Relaxed structures from a DFT study of the gas-phase reaction Ru(chd)(CO)2 + C6H5OH → RuH(OC6H5)(chd)(CO)2; second reactant: a molecular model of a phenolic hydroxyl, surface modeled: an oxidised carbon mask, or a resist, chd: 1,3-cyclohexadiene

They can include metastable forms and fragments. Learned potentials proposed many of the starting structures.

A free molecule (14 C, 14 H, 3 O and 1 Ru atoms, singlet), relaxed in ωB97X-D3(BJ):
32
pbc="F F F"
Ru -0.891 -0.358 0.353
C -0.43 -1.2 -1.817
H 0.42 -1.781 -1.447
C -1.542 -1.901 -2.496
H -1.51 -2.992 -2.545
C -2.56 -1.216 -3.037
H -3.38 -1.751 -3.526
C -2.658 0.285 -2.919
H -3.173 0.704 -3.797
H -3.308 0.522 -2.057
C -1.291 0.957 -2.743
H -1.409 1.976 -2.345
H -0.801 1.067 -3.73
C -0.324 0.165 -1.902
H 0.615 0.643 -1.61
C -2.695 -0.795 0.157
O -3.799 -1.092 0.077
C -1.182 -0.072 2.199
O -1.402 0.135 3.296
H -1.437 1.078 0.181
O 1.085 -0.448 0.495
C 1.881 0.01 1.477
C 2.951 -0.782 1.93
H 3.1 -1.766 1.477
C 3.793 -0.319 2.938
H 4.617 -0.952 3.283
C 3.594 0.94 3.515
H 4.257 1.298 4.307
C 2.54 1.734 3.061
H 2.374 2.725 3.495
C 1.691 1.28 2.05
H 0.874 1.907 1.68

The reactants' complex (14 C, 14 H, 3 O and 1 Ru atoms, singlet), relaxed in ωB97X-D3(BJ):
32
pbc="F F F"
Ru -0.56 -0.238 -0.857
C -0.453 1.245 0.74
H -0.49 0.902 1.777
C -1.644 1.421 -0.006
H -2.635 1.33 0.446
C -1.394 1.605 -1.426
H -2.279 1.588 -2.074
C -0.325 2.598 -1.863
H -0.121 2.447 -2.935
H -0.716 3.626 -1.763
C 0.958 2.407 -1.034
H 1.235 3.345 -0.521
H 1.808 2.149 -1.684
C 0.769 1.304 0.002
H 1.673 1.005 0.542
C 0.621 -0.51 -2.299
O 1.329 -0.528 -3.206
C -2.033 -1.179 -1.584
O -2.944 -1.691 -2.06
O 2.816 -1.596 0.47
H 2.735 -1.788 -0.473
C 1.592 -1.673 1.056
C 1.46 -1.218 2.362
H 2.339 -0.821 2.875
C 0.209 -1.282 2.996
H 0.12 -0.936 4.03
C -0.909 -1.765 2.329
H -1.88 -1.81 2.826
C -0.774 -2.233 1.008
H -1.613 -2.737 0.525
C 0.476 -2.21 0.367
H 0.63 -2.756 -0.566
